Relaxed surfaces of HgIn6Te4 (P-1)

Miller indices refer to the conventional cell with roughly a = 6.4 Å, b = 6.5 Å, c = 8.9 Å, alpha = 92.2°, beta = 106.0°, gamma = 97.0°. A slab's termination, or an adsorbate's site, needn't be the most stable one. Unless it was free, the lattice is the bulk crystal's, which may come from another functional.

A (001) slab with Hg2 beyond the crystal's formula (6 Hg, 24 In and 16 Te atoms), relaxed in r2SCAN+rVV10:
46
Lattice="6.3618 0 0 -1.3236 12.6281 0 0 0 31.2389" pbc="T T F"
Hg 0.553 0.485 7.224
Hg 1.69 9.036 7.173
In 4.932 9.86 7.539
In 2.386 12.258 7.586
Te 1.086 4.724 9.674
Te 4.032 7.838 9.773
Te 4.467 1.63 9.861
Te 0.451 11.04 9.94
In 4.285 4.73 10.015
In 0.848 7.819 9.987
In 1.297 1.621 10.07
In 3.644 11.01 10.133
In 1.049 4.773 12.615
In 4.632 1.485 12.828
In 3.996 7.872 12.765
Te 4.305 4.702 13.036
Te 0.803 7.837 13.044
Te 3.646 11.023 13.008
In 0.423 11.062 12.983
Te 1.398 1.557 13.138
In -0.62 6.28 15.394
In 1.906 3.916 15.457
Hg 4.171 1.959 15.619
Hg 3.509 8.273 15.619
In 0.073 0.003 15.782
In 1.276 10.266 15.845
Te 0.581 2.362 18.101
Te 3.371 5.524 18.231
Te -0.147 8.709 18.194
Te 2.713 11.845 18.203
In 0.233 5.484 18.256
In 3.709 2.433 18.411
In 3.022 8.675 18.473
In -0.393 11.774 18.623
In 3.374 5.536 21.106
In 0.682 2.297 21.169
In 2.733 11.817 21.224
Te 0.205 5.506 21.299
In -0.192 8.728 21.252
Te 3.874 2.288 21.378
Te 2.985 8.709 21.466
Te -0.431 11.823 21.565
In 4.631 4.288 23.653
In 2.085 6.687 23.7
Hg 1.427 3.433 24.015
Hg 5.328 7.511 24.066

A (001) slab with HgIn4Te4 beyond the crystal's formula (4 Hg, 22 In and 16 Te atoms), relaxed in r2SCAN+rVV10:
42
Lattice="8.5063 0 0 -0.0196 9.4444 0 0 0 31.0051" pbc="T T F"
Hg 8.502 0.675 7.047
In -0.002 3.878 7.589
Te 2.079 2.894 9.688
Te 6.375 2.913 9.654
Te 6.321 8.038 9.717
Te 2.111 8.069 9.674
In 4.183 5.503 9.753
In 8.491 5.897 9.822
In 4.251 0.81 10.063
In 8.468 0.729 10.151
In 6.412 3.196 12.64
In 2.057 3.263 12.659
In 2.154 7.852 12.657
In 6.289 7.917 12.693
Te -0.009 5.554 12.801
Te 4.216 5.483 12.864
Te 4.251 0.828 13.017
Te 8.468 0.768 13.096
In 6.325 0.864 15.442
In 2.134 5.558 15.442
Hg 6.368 3.831 15.503
Hg 2.105 8.553 15.503
In 2.096 2.103 15.563
In 6.411 6.798 15.563
Te 4.268 6.893 17.909
Te 8.485 6.833 17.988
Te 0.014 2.179 18.142
Te 4.238 2.108 18.204
In 2.172 4.399 18.346
In 6.427 9.189 18.312
In 2.055 9.254 18.348
In 6.323 4.466 18.365
In 4.268 6.933 20.854
In 8.485 6.851 20.942
In 4.245 1.765 21.184
In 0.046 2.159 21.252
Te 2.15 4.768 21.317
Te 2.098 9.037 21.331
Te 6.395 9.068 21.288
Te 6.36 4.748 21.351
In 4.232 3.784 23.416
Hg 4.234 6.987 23.958

A (001) slab with Hg3In4Te4 beyond the crystal's formula (6 Hg, 22 In and 16 Te atoms), relaxed in r2SCAN+rVV10:
44
Lattice="8.5063 0 0 -0.0196 9.4444 0 0 0 31.0051" pbc="T T F"
Hg 0.126 0.614 7.048
Hg 2.674 5.617 7.079
In 0.08 3.858 7.529
Te 6.377 2.931 9.647
Te 2.112 2.914 9.691
Te 2.127 8.096 9.711
Te 6.329 8.056 9.709
In 4.269 5.514 9.774
In -0.013 5.902 9.776
In 4.267 0.834 10.087
In 8.476 0.76 10.148
In 6.404 3.206 12.635
In 2.053 3.31 12.654
In 2.153 7.847 12.676
In 6.302 7.941 12.692
Te 8.488 5.572 12.755
Te 4.217 5.509 12.897
Te 4.253 0.837 13.034
Te 8.47 0.788 13.101
In 6.336 0.866 15.451
In 2.108 2.104 15.518
Hg 6.368 3.831 15.503
In 2.122 5.558 15.487
Hg 2.105 8.553 15.503
In 6.4 6.795 15.554
Te 4.265 6.874 17.904
Te 8.483 6.824 17.971
Te 0.012 2.153 18.108
Te 4.248 2.089 18.25
In 6.414 9.165 18.313
In 2.057 9.259 18.329
In 2.176 4.352 18.351
In 6.331 4.455 18.37
In 8.469 6.828 20.919
In 4.259 6.902 20.857
In 4.242 1.76 21.229
In 8.467 2.148 21.231
Te 2.117 4.747 21.315
Te 2.082 9.01 21.294
Te 6.387 9.05 21.296
Te 6.359 4.731 21.358
In 4.149 3.804 23.476
Hg 1.556 2.045 23.926
Hg 4.104 7.048 23.957

A (001) slab (4 Hg, 24 In and 16 Te atoms), relaxed in r2SCAN+rVV10:
44
Lattice="6.3618 0 0 -1.3236 12.6281 0 0 0 31.0051" pbc="T T F"
Hg 0.178 1.448 7.179
In 3.367 2.5 7.532
In 2.934 8.862 7.579
Te 1.94 6.811 9.695
Te 4.844 9.977 9.741
In 1.406 10.206 9.718
Te 2.723 0.506 9.759
Te 5.349 3.653 9.832
In 1.931 3.867 9.754
In 5.825 0.482 10.085
In 5.124 6.793 10.055
In 2.629 0.648 12.722
Te 2.126 3.748 12.739
In 1.969 6.937 12.656
In 4.702 9.989 12.718
Te 1.573 10.05 12.696
In 5.162 3.739 12.783
Te 5.775 0.493 13.136
Te 5.053 6.836 13.077
Hg 1.361 7.347 15.442
In 2.913 11.463 15.36
In 0.038 3.021 15.473
In 3.47 5.253 15.532
Hg 2.148 0.927 15.563
In -0.728 9.439 15.645
Te 4.818 1.437 17.928
Te 4.096 7.781 17.869
In 4.708 4.534 18.222
In 1.54 1.336 18.349
Te 1.382 4.525 18.266
In 0.88 7.625 18.283
Te 0.612 10.851 18.309
In 3.844 10.913 18.287
In 4.747 1.48 20.95
In 4.045 7.792 20.92
Te 4.522 4.621 21.173
Te 0.786 7.767 21.246
Te 1.568 1.463 21.31
In 1.578 4.406 21.251
In 0.779 10.695 21.287
Te 3.703 10.925 21.264
In -0.749 12.039 23.426
In 0.142 5.773 23.473
Hg 3.33 6.826 23.827

A (001) slab with HgIn2Te4 beyond the crystal's formula (4 Hg, 20 In and 16 Te atoms), relaxed in r2SCAN+rVV10:
40
Lattice="8.5063 0 0 -0.0196 9.4444 0 0 0 31.0051" pbc="T T F"
Hg 0.112 9.383 6.885
In 4.282 0.831 9.73
Te 2.127 3.452 9.673
Te 6.379 3.467 9.661
Te 2.095 7.673 9.681
Te 6.402 7.665 9.682
In 8.481 0.919 9.818
In 0.005 5.553 10.137
In 4.238 5.588 10.116
In 6.366 3.15 12.633
In 2.133 3.234 12.638
In 2.1 7.918 12.646
In 6.366 7.973 12.646
Te 4.26 0.815 12.838
Te 8.478 0.819 12.926
Te 0.006 5.534 13.056
Te 4.228 5.552 13.052
In 6.335 0.811 15.414
In 2.108 2.078 15.511
Hg 6.368 3.831 15.503
In 2.121 5.583 15.494
Hg 2.105 8.553 15.503
In 6.4 6.851 15.591
Te 4.223 2.127 17.949
Te 0.001 2.11 17.954
Te 4.258 6.843 18.079
Te 8.476 6.847 18.167
In 2.096 4.427 18.367
In 6.369 4.512 18.372
In 6.35 9.133 18.359
In 2.11 9.188 18.36
In 4.224 2.109 20.868
In 8.497 2.074 20.889
In 4.255 6.743 21.187
Te 2.102 4.209 21.332
Te 6.357 4.194 21.344
In 8.453 6.831 21.275
Te 2.115 9.433 21.324
Te 6.314 9.441 21.323
Hg 4.098 7.723 24.12

A (001) slab with Hg beyond the crystal's formula (3 Hg, 12 In and 8 Te atoms), relaxed in r2SCAN+rVV10:
23
Lattice="6.3487 0 0 0.6632 6.3271 0 0 0 31.0051" pbc="T T F"
Hg 0.935 4.97 7.136
In 4.077 3.938 7.527
In 2.685 2.47 9.703
Te 6.092 2.656 9.729
Te 3.463 5.864 9.836
In 6.6 5.829 10.066
Te 2.87 2.631 12.706
In 5.98 2.688 12.676
In 3.339 5.721 12.808
Te 6.517 5.795 13.108
In 1.554 4.016 15.327
Hg 5.592 2.176 15.503
In 3.28 0.336 15.678
Te 5.33 4.884 17.897
In 2.159 4.958 18.197
Te 1.964 1.721 18.299
In 5.203 1.664 18.329
In 5.247 4.85 20.939
Te 2.035 4.815 21.169
Te 5.091 1.696 21.276
In 2.149 1.882 21.302
In 0.758 0.414 23.478
Hg 4.563 5.709 23.87

A (001) slab with Hg2In2 beyond the crystal's formula (6 Hg, 26 In and 16 Te atoms), relaxed in r2SCAN+rVV10:
48
Lattice="8.5063 0 0 -0.0196 9.4444 0 0 0 31.2389" pbc="T T F"
Hg 0.87 9.414 7.089
Hg 6.589 4.693 7.176
In 6.443 1.644 7.484
In 6.655 7.752 7.463
In 2.13 2.968 7.66
Te 4.313 2.257 9.748
Te 4.335 6.981 9.699
Te 8.461 2.3 9.787
In 2.155 4.96 9.857
Te 8.449 6.947 9.899
In 2.133 9.283 9.967
In 6.372 9.378 10.117
In 6.337 4.658 10.212
In 0.065 2.299 12.805
In 4.202 2.333 12.834
In 4.272 7.015 12.755
Te 2.13 4.681 12.852
In 8.486 7.069 12.902
Te 6.368 9.405 13.012
Te 2.098 9.368 13.077
Te 6.353 4.637 13.214
In 4.132 4.677 15.491
In 0.011 9.415 15.501
Hg 8.492 2.939 15.619
Hg 4.229 7.662 15.619
In 4.346 1.202 15.748
In 8.448 5.908 15.738
Te 2.126 1.242 18.025
Te 2.091 5.919 18.227
Te 6.36 5.955 18.161
In 8.479 8.254 18.337
Te 6.348 1.198 18.387
In 4.276 3.546 18.405
In 8.413 3.579 18.434
In 4.187 8.308 18.484
In 2.141 1.22 21.027
In 2.087 5.945 21.122
In 6.326 6.04 21.271
Te 0.01 8.376 21.34
In 6.323 0.919 21.382
Te 0.018 3.579 21.452
Te 4.166 3.622 21.49
Te 4.123 8.343 21.54
In 6.349 2.91 23.578
In 2.035 4.235 23.755
In 1.804 7.572 23.776
Hg 1.889 1.186 24.062
Hg 7.588 5.91 24.15

A (001) slab with Hg2In4Te4 beyond the crystal's formula (3 Hg, 10 In and 8 Te atoms), relaxed in r2SCAN+rVV10:
21
Lattice="6.3487 0 0 0.6632 6.3271 0 0 0 31.0051" pbc="T T F"
Hg 6.214 5.744 6.962
Te 6.022 2.57 9.692
Te 3.171 5.726 9.696
In 2.843 2.577 9.99
In 6.37 5.731 9.992
In 6.058 2.602 12.65
In 3.143 5.693 12.651
Te 2.866 2.599 12.993
Te 6.389 5.744 13.004
In 3.363 0.17 15.52
Hg 5.592 2.176 15.503
In 1.471 4.182 15.485
Te 1.969 1.753 18.012
Te 5.458 4.935 18.001
In 5.125 1.75 18.355
In 2.355 4.986 18.354
In 1.992 1.775 21.015
In 5.477 4.948 21.013
Te 5.161 1.782 21.313
Te 2.327 4.953 21.309
Hg 5.632 4.935 24.043

A (001) slab with In4Te4 beyond the crystal's formula (1 Hg, 10 In and 8 Te atoms), relaxed in r2SCAN+rVV10:
19
Lattice="6.3487 0 0 0.6632 6.3271 0 0 0 26.0068" pbc="T T F"
Te 5.989 2.532 7.188
Te 3.144 5.694 7.181
In 2.809 2.545 7.492
In 6.333 5.69 7.493
In 6.027 2.566 10.145
In 3.119 5.669 10.142
Te 2.832 2.563 10.491
Te 6.352 5.711 10.492
In 3.357 0.163 13.024
Hg 5.592 2.176 13.003
In 1.478 4.19 12.982
Te 2.003 1.789 15.516
Te 5.494 4.968 15.514
In 5.156 1.786 15.862
In 2.379 5.01 15.865
In 2.026 1.807 18.515
In 5.513 4.989 18.514
Te 5.194 1.82 18.819
Te 2.354 4.985 18.825

A (001) slab with In10Te8 beyond the crystal's formula (2 Hg, 22 In and 16 Te atoms), relaxed in r2SCAN+rVV10:
40
Lattice="8.5063 0 0 -0.0196 9.4444 0 0 0 30.7714" pbc="T T F"
In 4.232 8.586 7.485
Te 6.354 3.37 9.54
Te 2.105 7.609 9.542
In 8.451 0.797 9.618
Te 2.089 3.342 9.593
Te 6.326 7.602 9.573
In 4.241 1.183 9.687
In 8.484 5.522 9.959
In 4.208 5.464 10.057
In 6.41 3.129 12.536
In 2.132 7.929 12.523
In 6.306 8.019 12.535
Te 4.244 0.836 12.647
In 2.048 3.198 12.576
Te 8.481 0.779 12.732
Te 8.487 5.555 12.905
Te 4.208 5.505 12.986
In 2.062 5.586 15.316
In 6.413 0.835 15.361
Hg 6.368 3.831 15.386
In 6.322 6.827 15.411
Hg 2.105 8.553 15.386
In 2.167 2.076 15.455
Te 0.022 2.156 17.785
Te 4.249 2.106 17.867
Te 4.255 6.882 18.039
Te -0.015 6.826 18.125
In 2.181 4.464 18.196
In 6.326 4.533 18.235
In 6.41 9.087 18.237
In 2.077 9.178 18.249
In 0.021 2.198 20.714
In 4.251 2.139 20.812
In -0.011 6.479 21.084
Te 2.125 0.052 21.23
Te 6.41 0.06 21.198
Te 2.14 4.32 21.179
Te 6.382 4.292 21.231
In 4.284 6.865 21.153
In 8.484 8.52 23.286

A (001) slab (6 Hg, 36 In and 24 Te atoms), relaxed in r2SCAN+rVV10:
66
Lattice="6.3618 0 0 -1.3236 12.6281 0 0 0 39.3377" pbc="T T F"
Hg 0.289 1.429 7.149
In 3.469 2.449 7.535
In 3.006 8.86 7.612
Te 2.027 6.775 9.691
Te 2.811 0.464 9.765
Te 5.492 3.613 9.796
In 2.089 3.838 9.789
Te 4.943 9.923 9.776
In 1.51 10.164 9.801
In 5.93 0.43 10.034
In 5.205 6.735 10.034
In 2.726 0.621 12.724
In 5.357 3.659 12.743
In 2.022 6.921 12.661
In 4.749 9.968 12.738
Te 2.271 3.702 12.801
Te 1.663 10.011 12.79
Te 5.88 0.441 13.082
Te 5.158 6.76 13.058
In 3.518 5.269 15.374
In 2.925 11.6 15.376
Hg 2.109 1.033 15.539
Hg 1.4 7.34 15.485
In -0.126 3 15.591
In -0.813 9.319 15.616
Te 4.733 1.497 17.999
Te 4.055 7.817 17.98
Te 1.189 4.612 18.106
Te 0.528 10.926 18.075
In 4.426 4.621 18.241
In 1.488 1.473 18.342
In 0.847 7.773 18.318
In 3.756 10.945 18.271
In 4.747 1.48 21.02
In 4.106 7.78 20.996
In 1.168 4.632 21.097
In 0.515 10.936 21.066
Te 4.405 4.641 21.232
Te 0.861 7.756 21.339
Te 3.742 10.955 21.262
Te 1.539 1.436 21.358
In -0.642 6.253 23.747
In -1.278 12.562 23.721
Hg 3.485 8.22 23.799
Hg 4.194 1.913 23.853
In 2.076 3.984 23.963
In 1.345 10.281 23.961
Te 0.435 2.493 26.28
Te -0.286 8.812 26.255
Te 3.323 5.551 26.537
Te 2.608 11.87 26.548
In 0.237 5.594 26.595
In 2.868 8.632 26.614
In -0.479 11.913 26.6
In 3.572 2.332 26.677
In 0.389 2.518 29.304
In -0.336 8.823 29.304
In 3.505 5.415 29.549
Te 0.102 5.64 29.541
In 2.761 11.717 29.536
Te 3.567 2.478 29.647
Te 2.783 8.789 29.572
Te -0.672 11.958 29.562
In 2.588 0.393 31.726
In 2.125 6.804 31.803
Hg 5.305 7.824 32.188

A (012) slab (4 Hg, 24 In and 16 Te atoms), relaxed in r2SCAN+rVV10 with the first 20 atoms held:
44
Lattice="6.3618 0 0 0.7617 15.9563 0 0 0 28.6731" pbc="T T F"
In 5.962 4.75 11.454
Te 2.727 4.632 11.611
Hg 3.615 0.198 11.905
Te 5.264 11.72 12.2
In 2.029 11.602 12.357
In 1.415 1.974 12.856
In 2.378 7.459 13.048
Te 5.584 7.332 13.344
Te 1.745 14.405 13.765
In 4.952 14.278 14.06
In 5.153 3.806 14.252
In 5.3 10.135 14.752
Te 2.065 10.017 14.909
Hg 2.953 5.583 15.203
Te 3.841 1.149 15.497
In 0.606 1.031 15.654
In 0.753 7.359 16.153
In 1.716 12.844 16.345
Te 4.922 12.717 16.641
Te 0.322 3.833 17.062
Te 3.032 3.308 7.197
In 6.198 3.461 7.584
In 1.573 8.256 7.632
Hg 5.782 10.573 8.327
In 2.94 5.838 8.743
Te 5.903 6.244 8.909
In 3.323 12.042 9.688
In 2.947 2.128 9.836
Te 6.271 1.803 10.13
Te 2.488 9.059 10.45
In 5.618 8.843 10.789
In 6.742 14.435 10.92
In 3.637 3.745 17.373
In 4.922 9.345 17.76
Te 1.585 15.498 18.152
In 4.546 15.783 18.243
Te 3.469 6.749 18.361
Hg 1.92 10.675 18.551
In 0.736 7.639 19.316
In 6.069 13.38 19.408
In 0.448 2.799 19.85
Te 3.652 2.389 19.984
In 3.699 5.302 21.005
Te 0.46 5.488 21.288

A (012) slab (6 Hg, 36 In and 24 Te atoms), relaxed in r2SCAN+rVV10 with the first 20 atoms held:
66
Lattice="6.3618 0 0 0.7617 15.9563 0 0 0 35.2677" pbc="T T F"
In 5.3 10.135 14.752
Te 2.065 10.017 14.909
Hg 2.953 5.583 15.203
Te 3.841 1.149 15.497
In 0.606 1.031 15.654
In 0.753 7.359 16.153
In 1.716 12.844 16.345
Te 4.922 12.717 16.641
Te 0.322 3.833 17.062
In 3.528 3.706 17.358
In 4.491 9.191 17.549
In 4.638 15.519 18.049
Te 1.404 15.401 18.206
Hg 2.291 10.967 18.5
Te 3.179 6.533 18.794
In 6.306 6.415 18.951
In 6.453 12.744 19.451
In 0.293 2.272 19.642
Te 3.499 2.145 19.938
Te 6.022 9.218 20.359
Te 3.168 3.244 7.155
In 6.329 3.403 7.56
In 1.644 8.22 7.631
Hg 5.71 10.475 8.308
In 3.143 5.833 8.605
Te 6.074 6.17 8.962
In 3.335 12.047 9.73
In 3.065 2.083 9.789
Te 6.427 1.732 10.116
Te 2.494 9.087 10.449
In 5.647 8.776 10.794
In 6.984 14.255 10.834
In 6.264 4.535 11.442
Te 2.991 4.634 11.429
Hg 3.791 0.005 11.644
Te 5.26 11.711 12.205
In 1.949 11.623 12.427
In 1.669 1.871 12.923
In 2.464 7.44 12.995
Te 5.677 7.25 13.388
Te 1.742 14.447 13.791
In 4.961 14.34 13.999
In 5.204 3.895 14.22
In 2.924 9.163 20.635
In 3.807 14.455 20.79
Te 6.433 4.821 21.418
In 3.255 4.916 21.468
Hg 0.876 0.314 21.645
Te 2.602 11.886 22.186
In 5.723 11.826 22.276
In 4.907 1.887 22.77
Te 2.922 7.602 23.047
In 6.196 7.693 23.032
Te 5.429 14.74 23.492
In 2.394 14.568 23.898
In 2.849 4.25 24.39
Te 1.441 1.631 24.745
Te 5.949 10.363 24.766
In 2.559 10.631 25.007
Hg 6.365 5.521 25.095
In 5.194 2.721 25.768
In 4.087 8.097 25.837
In 5.573 13.818 26.379
Te 2.412 13.334 26.55
In 1.692 0.349 27.471
Te 4.819 0.599 27.736

A (1-10) slab (5 Hg, 30 In and 20 Te atoms), relaxed in r2SCAN+rVV10 with the first 11 atoms held:
55
Lattice="8.5063 0 0 -2.1245 8.3801 0 0 0 36.8262" pbc="T T F"
Hg 6.401 7.375 16.561
In 0.052 1.718 17.602
In 4.246 1.667 17.552
Te 0.045 4.72 17.89
Te 4.256 4.65 17.911
In 2.177 7.074 18.28
In 6.383 7.175 19.537
Te 2.133 1.149 19.927
Te 6.428 1.219 19.906
In 2.125 4.151 20.216
In 6.438 4.202 20.265
Te 4.192 5.28 8.047
In -0.061 3.04 8.272
In 4.27 2.324 8.466
Te 0.098 6.204 8.476
Hg 7.831 0.078 8.62
In 2.651 7.73 8.799
Te 2.047 2.314 10.509
In 5.712 5.562 10.491
Te 6.394 2.747 10.578
In 1.965 5.245 10.763
In -0.805 7.702 10.86
Hg 2.277 8.02 11.755
In -0.084 2.309 12.875
In 4.286 2.291 12.948
Te 0.02 5.292 13.247
Te 4.269 5.32 13.227
In 6.346 7.686 13.634
In 2.104 7.617 14.728
Te 2.156 1.741 15.162
Te 6.354 1.728 15.217
In 6.369 4.685 15.495
In 2.152 4.697 15.596
Hg 2.169 6.808 21.388
In 0.014 1.176 22.223
In 4.314 1.146 22.314
Te 0.012 4.137 22.622
Te 4.307 4.145 22.601
In 6.377 6.577 22.92
Te 6.45 0.577 24.568
Te 2.119 0.672 24.558
In 2.117 6.77 24.59
In 6.391 3.589 24.869
In 2.185 3.709 24.945
Hg 6.463 6.332 25.904
In 4.258 0.609 26.943
In 0.073 0.576 27.113
Te 0.018 3.455 27.225
Te 4.304 3.486 27.248
In 2.125 6.309 28.281
In 6.478 6.255 28.947
Te 4.294 8.37 29.217
Te 2.174 0.11 29.271
In 6.428 3.147 29.491
In 2.146 3.303 29.484
